Relaxed surfaces of YPt6O8 (Pm-3)

Miller indices refer to the conventional cell with roughly a = 5.7 Å. A slab's termination, or an adsorbate's site, needn't be the most stable one. Unless it was free, the lattice is the bulk crystal's, which may come from another functional.

A (201) slab (64 O, 48 Pt and 8 Y atoms), relaxed in r2SCAN with the first 50 atoms held:
120
Lattice="11.4851 0 0 0 12.8407 0 0 0 25.5726" pbc="T T F"
Pt 0 0.653 10.926
Pt 5.743 0.653 10.926
Pt 1.46 3.852 10.948
Pt 4.283 3.852 10.948
Pt 7.203 3.852 10.948
Pt 10.025 3.852 10.948
Y 0 10.273 10.948
Y 5.743 10.273 10.948
Pt 0 7.052 10.97
Pt 5.743 7.052 10.97
O 1.37 8.434 11.561
O 4.372 8.434 11.561
O 7.113 8.434 11.561
O 10.115 8.434 11.561
Pt 2.871 11.578 11.601
Pt 8.614 11.578 11.601
O 1.37 1.955 11.677
O 4.372 1.955 11.677
O 7.113 1.955 11.677
O 10.115 1.955 11.677
O 1.37 10.885 12.786
O 4.372 10.885 12.786
O 7.113 10.885 12.786
O 10.115 10.885 12.786
Pt 2.871 1.262 12.863
Pt 8.614 1.262 12.863
O 1.37 4.407 12.903
O 4.372 4.407 12.903
O 7.113 4.407 12.903
O 10.115 4.407 12.903
Y 0 2.568 13.516
Y 5.743 2.568 13.516
Pt 0 5.789 13.494
Pt 5.743 5.789 13.494
Pt 1.46 8.989 13.516
Pt 4.283 8.989 13.516
Pt 7.203 8.989 13.516
Pt 10.025 8.989 13.516
Pt 0 12.188 13.538
Pt 5.743 12.188 13.538
O 1.37 0.73 14.129
O 4.372 0.73 14.129
O 7.113 0.73 14.129
O 10.115 0.73 14.129
Pt 2.871 3.874 14.169
Pt 8.614 3.874 14.169
O 1.37 7.092 14.246
O 4.372 7.092 14.246
O 7.113 7.092 14.246
O 10.115 7.092 14.246
O 1.14 0.529 7.527
O 4.603 0.529 7.527
O 7.099 6.957 7.844
O 10.128 6.957 7.844
O 1.333 6.944 7.876
O 4.409 6.944 7.876
O 1.064 3.284 7.985
O 4.679 3.284 7.985
Pt 5.908 1.697 8.284
Pt 11.319 1.697 8.284
Y 0.002 5.239 8.392
Y 5.74 5.239 8.392
Pt 1.299 11.685 8.355
Pt 4.444 11.685 8.355
Pt 7.284 12.242 8.39
Pt 9.944 12.242 8.39
Pt 5.772 8.307 8.527
Pt 11.455 8.307 8.527
Pt 8.614 1.782 8.6
Pt 2.871 3.345 8.687
O 7.192 3.19 9
O 10.036 3.19 9
Pt 2.871 6.464 9.077
Pt 8.614 6.465 9.051
O 1.352 9.72 9.117
O 4.39 9.72 9.117
O 7.113 9.726 9.125
O 10.115 9.726 9.125
O 1.335 5.736 10.228
O 4.407 5.736 10.228
O 7.093 5.734 10.214
O 10.134 5.734 10.214
Pt 2.871 9.01 10.271
Pt 8.614 9.03 10.274
O 1.364 12.109 10.371
O 4.378 12.109 10.371
O 7.104 12.137 10.393
O 10.124 12.137 10.393
O 1.402 3.115 15.339
O 4.341 3.115 15.339
O 7.118 3.139 15.323
O 10.11 3.139 15.323
Pt 8.614 6.308 15.383
Pt 2.871 6.403 15.417
O 7.254 9.665 15.409
O 9.973 9.665 15.409
O 0.986 9.465 15.516
O 4.757 9.465 15.516
Pt 0.015 4.512 15.929
Pt 5.728 4.512 15.929
Pt 2.871 9.343 15.949
Pt 1.404 1.095 16.105
Pt 4.339 1.095 16.105
Pt 7.197 1.186 16.124
Pt 10.031 1.186 16.124
Pt 5.9 11.064 16.102
Pt 11.327 11.064 16.102
Y 5.852 7.586 16.33
Y 11.375 7.586 16.33
O 7.128 5.746 16.585
O 10.1 5.746 16.585
O 1.344 5.866 16.609
O 4.399 5.866 16.609
Pt 8.614 9 16.735
O 1.289 12.172 16.781
O 4.454 12.172 16.781
O 7.17 12.288 16.84
O 10.058 12.288 16.84
O 7.126 8.567 17.779
O 10.102 8.567 17.779

A (201) slab (64 O, 48 Pt and 8 Y atoms), relaxed in r2SCAN with the first 58 atoms held:
120
Lattice="11.4851 0 0 0 12.8407 0 0 0 25.5726" pbc="T T F"
O 1.14 0.529 6.277
O 4.603 0.529 6.277
O 1.333 6.944 6.626
O 4.409 6.944 6.626
O 7.099 6.957 6.594
O 10.128 6.957 6.594
O 1.064 3.284 6.735
O 4.679 3.284 6.735
Pt 5.908 1.697 7.034
Pt 11.319 1.697 7.034
Y 0.002 5.239 7.142
Y 5.74 5.239 7.142
Pt 1.299 11.685 7.105
Pt 4.444 11.685 7.105
Pt 7.284 12.242 7.14
Pt 9.944 12.242 7.14
Pt 8.614 1.782 7.35
Pt 5.772 8.307 7.277
Pt 11.455 8.307 7.277
Pt 2.871 3.345 7.437
O 7.192 3.19 7.75
O 10.036 3.19 7.75
Pt 2.871 6.464 7.827
Pt 8.614 6.465 7.801
O 1.352 9.72 7.867
O 4.39 9.72 7.867
O 7.113 9.726 7.875
O 10.115 9.726 7.875
O 1.335 5.736 8.978
O 4.407 5.736 8.978
O 7.093 5.734 8.964
O 10.134 5.734 8.964
Pt 2.871 9.01 9.021
Pt 8.614 9.03 9.024
O 1.364 12.109 9.121
O 4.378 12.109 9.121
O 7.104 12.137 9.143
O 10.124 12.137 9.143
Pt 0 0.653 9.676
Pt 5.743 0.653 9.676
Pt 1.46 3.852 9.698
Pt 4.283 3.852 9.698
Pt 7.203 3.852 9.698
Pt 10.025 3.852 9.698
Pt 0 7.052 9.72
Pt 5.743 7.052 9.72
Y 0 10.273 9.698
Y 5.743 10.273 9.698
O 1.37 8.434 10.311
O 4.372 8.434 10.311
O 7.113 8.434 10.311
O 10.115 8.434 10.311
O 1.37 1.955 10.427
O 4.372 1.955 10.427
O 7.113 1.955 10.427
O 10.115 1.955 10.427
Pt 2.871 11.578 10.351
Pt 8.614 11.578 10.351
O 7.142 10.889 11.541
O 10.086 10.889 11.541
Pt 2.871 1.262 11.576
Pt 8.614 1.271 11.587
O 7.115 4.44 11.633
O 10.113 4.44 11.633
O 1.348 10.895 11.56
O 4.394 10.895 11.56
O 1.31 4.439 11.71
O 4.432 4.439 11.71
Pt 5.769 5.852 12.225
Pt 11.459 5.852 12.225
Y 0.005 2.61 12.307
Y 5.738 2.61 12.307
Pt 1.306 8.993 12.296
Pt 4.437 8.993 12.296
Pt 7.24 9.008 12.28
Pt 9.988 9.008 12.28
Pt 5.768 12.193 12.273
Pt 11.459 12.193 12.273
O 1.355 0.738 12.794
O 4.387 0.738 12.794
O 7.122 0.755 12.816
O 10.105 0.755 12.816
Pt 2.871 3.856 12.945
Pt 8.614 3.854 12.898
O 1.29 7.124 13.002
O 4.452 7.124 13.002
O 7.088 7.151 13.043
O 10.14 7.151 13.043
O 1.405 3.101 14.103
O 4.337 3.101 14.103
O 7.126 3.143 14.076
O 10.102 3.143 14.076
Pt 8.614 6.326 14.128
Pt 2.871 6.432 14.132
O 7.279 9.686 14.172
O 9.948 9.686 14.172
O 0.956 9.461 14.267
O 4.786 9.461 14.267
Pt 2.871 9.383 14.601
Pt 0.016 4.518 14.672
Pt 5.726 4.518 14.672
Pt 1.405 1.064 14.804
Pt 4.338 1.064 14.804
Pt 7.201 1.184 14.841
Pt 10.027 1.184 14.841
Pt 5.921 11.07 14.848
Pt 11.307 11.07 14.848
Y 5.851 7.586 15.125
Y 11.377 7.586 15.125
O 7.127 5.75 15.325
O 10.101 5.75 15.325
O 1.36 5.872 15.334
O 4.382 5.872 15.334
Pt 8.614 9.014 15.511
O 1.296 12.153 15.5
O 4.447 12.153 15.5
O 7.178 12.303 15.584
O 10.05 12.303 15.584
O 7.126 8.582 16.557
O 10.101 8.582 16.557

A (201) slab (64 O, 48 Pt and 8 Y atoms), relaxed in r2SCAN with the first 62 atoms held:
120
Lattice="11.4851 0 0 0 12.8407 0 0 0 25.5726" pbc="T T F"
O 7.126 8.567 6.544
O 10.102 8.567 6.544
O 1.289 12.172 7.541
O 4.454 12.172 7.541
O 7.17 12.288 7.483
O 10.058 12.288 7.483
Pt 8.614 9 7.587
O 7.128 5.746 7.737
O 10.1 5.746 7.737
O 1.344 5.866 7.714
O 4.399 5.866 7.714
Y 5.852 7.586 7.993
Y 11.375 7.586 7.993
Pt 1.404 1.095 8.218
Pt 4.339 1.095 8.218
Pt 7.197 1.186 8.198
Pt 10.031 1.186 8.198
Pt 5.9 11.064 8.221
Pt 11.327 11.064 8.221
Pt 0.015 4.512 8.394
Pt 5.728 4.512 8.394
Pt 2.871 9.343 8.374
O 0.986 9.465 8.807
O 4.757 9.465 8.807
Pt 8.614 6.308 8.939
Pt 2.871 6.403 8.905
O 7.254 9.665 8.914
O 9.973 9.665 8.914
O 1.402 3.115 8.984
O 4.341 3.115 8.984
O 7.118 3.139 8.999
O 10.11 3.139 8.999
O 1.37 7.092 10.077
O 4.372 7.092 10.077
O 7.113 7.092 10.077
O 10.115 7.092 10.077
O 1.37 0.73 10.194
O 4.372 0.73 10.194
O 7.113 0.73 10.194
O 10.115 0.73 10.194
Pt 2.871 3.874 10.154
Pt 8.614 3.874 10.154
Y 0 2.568 10.807
Y 5.743 2.568 10.807
Pt 0 5.789 10.828
Pt 5.743 5.789 10.828
Pt 1.46 8.989 10.807
Pt 4.283 8.989 10.807
Pt 7.203 8.989 10.807
Pt 10.025 8.989 10.807
Pt 0 12.188 10.785
Pt 5.743 12.188 10.785
O 1.37 4.407 11.42
O 4.372 4.407 11.42
O 7.113 4.407 11.42
O 10.115 4.407 11.42
Pt 2.871 1.262 11.46
Pt 8.614 1.262 11.46
O 1.37 10.885 11.536
O 4.372 10.885 11.536
O 7.113 10.885 11.536
O 10.115 10.885 11.536
O 7.094 1.935 12.637
O 10.134 1.935 12.637
O 1.424 1.97 12.666
O 4.318 1.97 12.666
O 7.098 8.402 12.744
O 10.13 8.402 12.744
Pt 2.871 11.553 12.708
Pt 8.614 11.604 12.682
O 1.39 8.433 12.774
O 4.353 8.433 12.774
Pt 0.041 0.65 13.339
Pt 5.701 0.65 13.339
Pt 0.014 7.006 13.286
Pt 5.729 7.006 13.286
Pt 1.559 3.845 13.449
Pt 4.183 3.845 13.449
Pt 7.159 3.8 13.395
Pt 10.069 3.8 13.395
Y 5.786 10.216 13.462
Y 11.442 10.216 13.462
O 1.365 12.078 13.925
O 4.377 12.078 13.925
O 7.085 12.149 13.883
O 10.142 12.149 13.883
Pt 8.614 8.988 14.033
O 1.359 5.734 14.109
O 4.383 5.734 14.109
O 7.074 5.693 14.085
O 10.154 5.693 14.085
Pt 2.871 8.996 14.067
Pt 8.614 6.42 15.236
O 1.355 9.696 15.232
O 4.388 9.696 15.232
O 7.139 9.688 15.213
O 10.088 9.688 15.213
O 7.173 3.156 15.335
O 10.054 3.156 15.335
Pt 2.871 6.473 15.271
Pt 8.614 1.759 15.711
Pt 2.871 3.326 15.702
Pt 5.781 8.271 15.796
Pt 11.447 8.271 15.796
Y 0.009 5.219 15.926
Y 5.734 5.219 15.926
Pt 7.283 12.243 15.895
Pt 9.945 12.243 15.895
Pt 5.887 1.673 16.037
Pt 11.34 1.673 16.037
Pt 1.316 11.677 15.953
Pt 4.426 11.677 15.953
O 1.067 3.263 16.395
O 4.675 3.263 16.395
O 1.326 6.931 16.469
O 4.417 6.931 16.469
O 7.11 6.915 16.455
O 10.117 6.915 16.455
O 1.181 0.519 16.778
O 4.561 0.519 16.778

A (201) slab with H added as an adsorbate (1 H, 64 O, 48 Pt and 8 Y atoms), relaxed in r2SCAN with the first 58 atoms held:
121
Lattice="11.4851 0 0 0 12.8407 0 0 0 25.5726" pbc="T T F"
O 1.14 0.529 6.277
O 4.603 0.529 6.277
O 1.333 6.944 6.626
O 4.409 6.944 6.626
O 7.099 6.957 6.594
O 10.128 6.957 6.594
O 1.064 3.284 6.735
O 4.679 3.284 6.735
Pt 5.908 1.697 7.034
Pt 11.319 1.697 7.034
Y 0.002 5.239 7.142
Y 5.74 5.239 7.142
Pt 1.299 11.685 7.105
Pt 4.444 11.685 7.105
Pt 7.284 12.242 7.14
Pt 9.944 12.242 7.14
Pt 8.614 1.782 7.35
Pt 5.772 8.307 7.277
Pt 11.455 8.307 7.277
Pt 2.871 3.345 7.437
O 7.192 3.19 7.75
O 10.036 3.19 7.75
Pt 2.871 6.464 7.827
Pt 8.614 6.465 7.801
O 1.352 9.72 7.867
O 4.39 9.72 7.867
O 7.113 9.726 7.875
O 10.115 9.726 7.875
O 1.335 5.736 8.978
O 4.407 5.736 8.978
O 7.093 5.734 8.964
O 10.134 5.734 8.964
Pt 2.871 9.01 9.021
Pt 8.614 9.03 9.024
O 1.364 12.109 9.121
O 4.378 12.109 9.121
O 7.104 12.137 9.143
O 10.124 12.137 9.143
Pt 0 0.653 9.676
Pt 5.743 0.653 9.676
Pt 1.46 3.852 9.698
Pt 4.283 3.852 9.698
Pt 7.203 3.852 9.698
Pt 10.025 3.852 9.698
Pt 0 7.052 9.72
Pt 5.743 7.052 9.72
Y 0 10.273 9.698
Y 5.743 10.273 9.698
O 1.37 8.434 10.311
O 4.372 8.434 10.311
O 7.113 8.434 10.311
O 10.115 8.434 10.311
O 1.37 1.955 10.427
O 4.372 1.955 10.427
O 7.113 1.955 10.427
O 10.115 1.955 10.427
Pt 2.871 11.578 10.351
Pt 8.614 11.578 10.351
O 7.14 10.889 11.549
O 10.088 10.895 11.537
Pt 2.871 1.264 11.577
Pt 8.614 1.272 11.588
O 7.115 4.438 11.633
O 10.111 4.444 11.634
O 1.347 10.897 11.56
O 4.391 10.896 11.562
O 1.312 4.443 11.71
O 4.431 4.442 11.708
Pt 5.771 5.847 12.221
Pt 11.46 5.855 12.226
Y 0.005 2.615 12.303
Y 5.739 2.609 12.303
Pt 1.302 8.992 12.293
Pt 4.431 8.995 12.301
Pt 7.231 9.004 12.286
Pt 9.989 9.013 12.271
Pt 5.765 12.193 12.278
Pt 11.46 12.199 12.274
O 1.355 0.743 12.798
O 4.386 0.743 12.798
O 7.121 0.756 12.814
O 10.106 0.759 12.817
Pt 2.873 3.866 12.943
Pt 8.614 3.858 12.902
O 1.296 7.122 12.997
O 4.463 7.128 13.012
O 7.1 7.138 13.028
O 10.146 7.158 13.043
O 1.407 3.11 14.1
O 4.344 3.115 14.098
O 7.126 3.139 14.079
O 10.104 3.15 14.077
Pt 8.627 6.334 14.131
Pt 2.874 6.436 14.133
O 9.948 9.733 14.139
O 7.191 9.59 14.221
O 0.938 9.464 14.254
O 4.753 9.458 14.284
Pt 2.845 9.372 14.605
Pt 0.02 4.525 14.672
Pt 5.735 4.523 14.674
Pt 1.412 1.079 14.811
Pt 4.346 1.089 14.813
Pt 7.194 1.168 14.842
Pt 10.032 1.19 14.845
Pt 11.324 11.083 14.847
Pt 5.887 11.063 14.87
Y 5.879 7.581 15.069
Y 11.379 7.6 15.156
O 7.14 5.751 15.336
O 10.105 5.753 15.333
O 1.37 5.867 15.34
O 4.402 5.895 15.329
Pt 8.67 9.015 15.435
O 1.311 12.166 15.504
O 4.452 12.191 15.529
O 7.176 12.285 15.581
O 10.06 12.311 15.59
O 10.138 8.562 16.589
O 7.198 8.409 16.703
H 7.613 7.992 17.466

A (201) slab with S added as an adsorbate (64 O, 48 Pt, 1 S and 8 Y atoms), relaxed in r2SCAN with the first 62 atoms held:
121
Lattice="11.4851 0 0 0 12.8407 0 0 0 25.5726" pbc="T T F"
O 7.126 8.567 6.544
O 10.102 8.567 6.544
O 1.289 12.172 7.541
O 4.454 12.172 7.541
O 7.17 12.288 7.483
O 10.058 12.288 7.483
Pt 8.614 9 7.587
O 7.128 5.746 7.737
O 10.1 5.746 7.737
O 1.344 5.866 7.714
O 4.399 5.866 7.714
Y 5.852 7.586 7.993
Y 11.375 7.586 7.993
Pt 1.404 1.095 8.218
Pt 4.339 1.095 8.218
Pt 7.197 1.186 8.198
Pt 10.031 1.186 8.198
Pt 5.9 11.064 8.221
Pt 11.327 11.064 8.221
Pt 0.015 4.512 8.394
Pt 5.728 4.512 8.394
Pt 2.871 9.343 8.374
O 0.986 9.465 8.807
O 4.757 9.465 8.807
Pt 8.614 6.308 8.939
Pt 2.871 6.403 8.905
O 7.254 9.665 8.914
O 9.973 9.665 8.914
O 1.402 3.115 8.984
O 4.341 3.115 8.984
O 7.118 3.139 8.999
O 10.11 3.139 8.999
O 1.37 7.092 10.077
O 4.372 7.092 10.077
O 7.113 7.092 10.077
O 10.115 7.092 10.077
O 1.37 0.73 10.194
O 4.372 0.73 10.194
O 7.113 0.73 10.194
O 10.115 0.73 10.194
Pt 2.871 3.874 10.154
Pt 8.614 3.874 10.154
Y 0 2.568 10.807
Y 5.743 2.568 10.807
Pt 0 5.789 10.828
Pt 5.743 5.789 10.828
Pt 1.46 8.989 10.807
Pt 4.283 8.989 10.807
Pt 7.203 8.989 10.807
Pt 10.025 8.989 10.807
Pt 0 12.188 10.785
Pt 5.743 12.188 10.785
O 1.37 4.407 11.42
O 4.372 4.407 11.42
O 7.113 4.407 11.42
O 10.115 4.407 11.42
Pt 2.871 1.262 11.46
Pt 8.614 1.262 11.46
O 1.37 10.885 11.536
O 4.372 10.885 11.536
O 7.113 10.885 11.536
O 10.115 10.885 11.536
O 7.09 1.923 12.633
O 10.138 1.923 12.633
O 1.422 1.97 12.664
O 4.32 1.97 12.664
O 7.09 8.386 12.73
O 10.137 8.386 12.73
Pt 2.871 11.544 12.712
Pt 8.614 11.603 12.688
O 1.395 8.424 12.771
O 4.346 8.425 12.771
Pt 0.045 0.631 13.332
Pt 5.697 0.631 13.332
Pt 0.02 6.996 13.276
Pt 5.721 6.996 13.276
Pt 1.559 3.842 13.444
Pt 4.183 3.842 13.444
Pt 7.154 3.794 13.384
Pt 10.073 3.794 13.384
Y 5.799 10.208 13.469
Y 11.428 10.208 13.469
O 1.371 12.066 13.931
O 4.372 12.066 13.93
O 7.037 12.113 13.885
O 10.19 12.113 13.885
Pt 8.613 8.937 14.015
O 1.361 5.728 14.103
O 4.381 5.728 14.103
O 7.069 5.684 14.07
O 10.158 5.684 14.07
Pt 2.871 8.981 14.07
Pt 8.613 6.395 15.223
O 7.135 9.598 15.194
O 10.092 9.598 15.194
O 1.345 9.663 15.237
O 4.397 9.663 15.237
O 7.177 3.151 15.315
O 10.049 3.15 15.315
Pt 2.871 6.452 15.277
Pt 8.613 1.758 15.685
Pt 2.87 3.325 15.695
Pt 5.778 8.218 15.783
Pt 11.449 8.217 15.783
Y 0.014 5.194 15.917
Y 5.727 5.195 15.917
Pt 1.29 11.652 15.949
Pt 4.452 11.652 15.949
Pt 5.882 1.665 15.985
Pt 11.344 1.665 15.986
Pt 7.332 12.252 15.956
Pt 9.894 12.252 15.956
O 1.067 3.248 16.378
O 4.674 3.248 16.378
O 7.113 6.873 16.448
O 10.114 6.874 16.448
O 1.333 6.893 16.484
O 4.408 6.894 16.484
O 1.21 0.528 16.708
O 4.531 0.528 16.707
S 8.613 12.093 17.776

A (201) slab with S added as an adsorbate (64 O, 48 Pt, 1 S and 8 Y atoms), relaxed in r2SCAN with the first 62 atoms held:
121
Lattice="11.4851 0 0 0 12.8407 0 0 0 25.5726" pbc="T T F"
O 7.126 8.567 6.544
O 10.102 8.567 6.544
O 1.289 12.172 7.541
O 4.454 12.172 7.541
O 7.17 12.288 7.483
O 10.058 12.288 7.483
Pt 8.614 9 7.587
O 7.128 5.746 7.737
O 10.1 5.746 7.737
O 1.344 5.866 7.714
O 4.399 5.866 7.714
Y 5.852 7.586 7.993
Y 11.375 7.586 7.993
Pt 1.404 1.095 8.218
Pt 4.339 1.095 8.218
Pt 7.197 1.186 8.198
Pt 10.031 1.186 8.198
Pt 5.9 11.064 8.221
Pt 11.327 11.064 8.221
Pt 0.015 4.512 8.394
Pt 5.728 4.512 8.394
Pt 2.871 9.343 8.374
O 0.986 9.465 8.807
O 4.757 9.465 8.807
Pt 8.614 6.308 8.939
Pt 2.871 6.403 8.905
O 7.254 9.665 8.914
O 9.973 9.665 8.914
O 1.402 3.115 8.984
O 4.341 3.115 8.984
O 7.118 3.139 8.999
O 10.11 3.139 8.999
O 1.37 7.092 10.077
O 4.372 7.092 10.077
O 7.113 7.092 10.077
O 10.115 7.092 10.077
O 1.37 0.73 10.194
O 4.372 0.73 10.194
O 7.113 0.73 10.194
O 10.115 0.73 10.194
Pt 2.871 3.874 10.154
Pt 8.614 3.874 10.154
Y 0 2.568 10.807
Y 5.743 2.568 10.807
Pt 0 5.789 10.828
Pt 5.743 5.789 10.828
Pt 1.46 8.989 10.807
Pt 4.283 8.989 10.807
Pt 7.203 8.989 10.807
Pt 10.025 8.989 10.807
Pt 0 12.188 10.785
Pt 5.743 12.188 10.785
O 1.37 4.407 11.42
O 4.372 4.407 11.42
O 7.113 4.407 11.42
O 10.115 4.407 11.42
Pt 2.871 1.262 11.46
Pt 8.614 1.262 11.46
O 1.37 10.885 11.536
O 4.372 10.885 11.536
O 7.113 10.885 11.536
O 10.115 10.885 11.536
O 7.103 1.935 12.647
O 10.133 1.922 12.644
O 1.419 1.97 12.669
O 4.32 1.982 12.666
O 7.1 8.4 12.739
O 10.13 8.389 12.737
Pt 2.872 11.553 12.703
Pt 8.611 11.593 12.688
O 1.396 8.425 12.769
O 4.341 8.412 12.765
Pt 0.042 0.634 13.343
Pt 5.692 0.644 13.321
Pt 0.019 7.002 13.28
Pt 5.731 7.006 13.28
Pt 7.171 3.81 13.398
Pt 10.075 3.796 13.387
Pt 4.189 3.854 13.45
Y 5.76 10.202 13.444
Pt 1.562 3.846 13.452
Y 11.438 10.207 13.464
O 7.01 12.085 13.84
O 1.369 12.064 13.925
O 4.365 12.088 13.912
O 10.181 12.108 13.889
Pt 8.62 8.971 14.03
O 1.365 5.735 14.106
O 4.388 5.741 14.106
O 7.08 5.704 14.079
O 10.154 5.692 14.072
Pt 2.872 8.983 14.067
Pt 8.618 6.421 15.231
O 10.099 9.647 15.201
O 1.366 9.686 15.23
O 4.387 9.681 15.238
O 7.14 9.674 15.193
O 10.074 3.157 15.314
Pt 2.875 6.472 15.273
O 7.156 3.23 15.37
Pt 2.893 3.35 15.707
Pt 5.782 8.266 15.802
Pt 11.457 8.253 15.794
Y 0.005 5.207 15.913
Y 5.735 5.219 15.922
Pt 1.414 11.683 15.929
Pt 7.188 12.14 15.905
Pt 9.807 12.364 15.903
Pt 5.897 1.675 16.008
Pt 11.416 1.685 15.97
Pt 8.578 1.861 15.95
Pt 4.418 11.658 15.96
O 1.099 3.289 16.404
O 4.689 3.263 16.401
O 1.333 6.916 16.474
O 4.415 6.936 16.473
O 7.117 6.911 16.456
O 10.123 6.905 16.452
O 1.33 0.573 16.666
O 4.523 0.552 16.697
S 8.438 0.131 17.58

A (211) slab (32 O, 24 Pt and 4 Y atoms), relaxed in r2SCAN:
60
Lattice="8.1212 0 0 0 9.9464 0 0 0 24.7842" pbc="T T F"
O 6.038 7.364 7.748
O 2.05 2.532 7.928
Pt 5.114 8.845 8.416
Pt 3.235 4.037 8.496
O 4.107 5.787 8.75
Y 0.064 3.257 8.793
O 0.008 5.566 8.834
O 0.074 0.967 8.895
Pt 6.103 5.787 8.857
O 4.133 0.69 8.981
Pt 2.081 0.855 8.999
Pt 5.217 2.392 9.324
Pt 3.074 7.321 9.459
O 6.225 4.031 9.897
O 1.917 4.076 10.044
O 2.152 9.07 10.1
O 6.008 9.172 10.185
Pt 1.035 5.808 10.55
Pt 7.139 0.856 10.586
O 8.12 2.548 11.026
Y 4.036 0.047 11.203
Pt 6.116 7.423 11.226
Pt 2.024 2.491 11.326
O 0.02 7.397 11.272
O 4.119 7.599 11.321
O 4.007 2.372 11.376
Pt 7.107 4.128 11.733
Pt 0.982 9.11 11.754
O 5.978 0.823 12.334
O 2.074 0.763 12.391
O 1.986 5.868 12.394
O 6.204 5.808 12.45
Pt 3.078 7.467 13.03
Pt 5.075 2.502 13.051
O 0.054 4.259 13.408
Pt 2.036 4.14 13.458
O 8.063 8.978 13.463
O 4.041 9.18 13.512
Y 0.025 6.584 13.581
Pt 6.066 9.154 13.559
O 4.062 4.083 13.759
Pt 3.026 0.823 14.235
Pt 5.043 5.775 14.198
O 6.174 7.405 14.6
O 2.144 2.555 14.74
O 1.909 7.507 14.685
O 5.957 2.6 14.887
Pt 0.986 9.256 15.325
Pt 6.964 4.239 15.46
Pt 1.979 5.776 15.785
O 8.048 5.941 15.804
Pt 6.078 0.844 15.928
O 3.987 5.664 15.889
O 8.075 0.844 16.035
O 4.053 1.065 15.95
Y 3.996 3.374 15.991
Pt 0.826 2.594 16.288
Pt 7.068 7.732 16.368
O 2.01 4.099 16.857
O 6.144 9.213 17.036

A (211) slab with H added as an adsorbate (1 H, 32 O, 24 Pt and 4 Y atoms), relaxed in r2SCAN with the first 30 atoms held:
61
Lattice="8.1212 0 0 0 9.9464 0 0 0 24.7842" pbc="T T F"
O 6.038 7.364 6.498
O 2.05 2.532 6.678
Pt 3.235 4.037 7.246
Pt 5.114 8.845 7.166
Y 0.064 3.257 7.543
O 4.107 5.787 7.499
O 0.074 0.967 7.645
O 0.008 5.566 7.584
Pt 6.103 5.787 7.607
O 4.133 0.69 7.731
Pt 2.081 0.855 7.749
Pt 5.217 2.392 8.074
Pt 3.074 7.321 8.209
O 6.225 4.031 8.647
O 1.917 4.076 8.794
O 2.152 9.07 8.85
O 6.008 9.172 8.935
Pt 7.139 0.856 9.336
Pt 1.035 5.808 9.3
O 8.12 2.548 9.776
Y 4.036 0.047 9.953
O 0.02 7.397 10.022
Pt 6.116 7.423 9.976
O 4.007 2.372 10.126
Pt 2.024 2.491 10.076
O 4.119 7.599 10.071
Pt 7.107 4.128 10.483
Pt 0.982 9.11 10.504
O 2.074 0.763 11.141
O 5.978 0.823 11.084
O 1.973 5.868 11.147
O 6.202 5.805 11.196
Pt 5.074 2.497 11.808
Pt 3.074 7.464 11.778
Pt 2.038 4.125 12.208
O 0.048 4.256 12.16
O 8.065 8.98 12.215
Y 0.027 6.576 12.327
Pt 6.062 9.146 12.302
O 4.038 9.17 12.255
O 4.061 4.076 12.501
Pt 5.045 5.763 12.945
Pt 3.026 0.836 12.965
O 6.168 7.397 13.344
O 1.896 7.519 13.427
O 2.127 2.544 13.485
O 5.939 2.6 13.66
Pt 0.966 9.287 14.056
Pt 6.95 4.249 14.213
Pt 1.972 5.778 14.528
O 8.044 5.946 14.548
O 3.983 5.649 14.632
Pt 6.048 0.822 14.684
O 4.033 1.045 14.69
Y 3.921 3.348 14.721
O 8.041 0.862 14.8
Pt 7.056 7.72 15.114
Pt 0.743 2.643 15.162
O 1.99 4.126 15.636
O 6.118 9.193 15.778
H 8.014 2.812 16.43

A (211) slab with H added as an adsorbate (1 H, 32 O, 24 Pt and 4 Y atoms), relaxed in r2SCAN with the first 30 atoms held:
61
Lattice="8.1212 0 0 0 9.9464 0 0 0 24.7842" pbc="T T F"
O 6.038 7.364 6.498
O 2.05 2.532 6.678
Pt 3.235 4.037 7.246
Pt 5.114 8.845 7.166
Y 0.064 3.257 7.543
O 4.107 5.787 7.499
O 0.074 0.967 7.645
O 0.008 5.566 7.584
Pt 6.103 5.787 7.607
O 4.133 0.69 7.731
Pt 2.081 0.855 7.749
Pt 5.217 2.392 8.074
Pt 3.074 7.321 8.209
O 6.225 4.031 8.647
O 1.917 4.076 8.794
O 2.152 9.07 8.85
O 6.008 9.172 8.935
Pt 7.139 0.856 9.336
Pt 1.035 5.808 9.3
O 8.12 2.548 9.776
Y 4.036 0.047 9.953
O 0.02 7.397 10.022
Pt 6.116 7.423 9.976
O 4.007 2.372 10.126
Pt 2.024 2.491 10.076
O 4.119 7.599 10.071
Pt 7.107 4.128 10.483
Pt 0.982 9.11 10.504
O 2.074 0.763 11.141
O 5.978 0.823 11.084
O 1.981 5.873 11.148
O 6.208 5.814 11.203
Pt 5.075 2.5 11.791
Pt 3.082 7.466 11.782
Pt 2.043 4.146 12.207
O 0.059 4.271 12.156
O 8.063 8.982 12.217
Y 0.013 6.605 12.33
Pt 6.067 9.141 12.307
O 4.042 9.177 12.263
O 4.072 4.091 12.5
Pt 3.03 0.823 12.984
Pt 5.06 5.791 12.957
O 6.152 7.434 13.4
O 1.924 7.49 13.445
O 2.161 2.559 13.487
O 5.976 2.581 13.617
Pt 1.012 9.235 14.114
Pt 6.98 4.199 14.222
Pt 2.022 5.761 14.547
O 8.104 5.867 14.54
Pt 6.085 0.867 14.641
O 4.067 1.072 14.697
Y 4.012 3.38 14.723
O 4.02 5.674 14.656
O 8.081 0.833 14.787
Pt 0.859 2.567 15.049
Pt 7.252 7.563 15.178
O 2.048 4.079 15.622
O 6.141 9.143 15.814
H 6.521 9.459 16.642
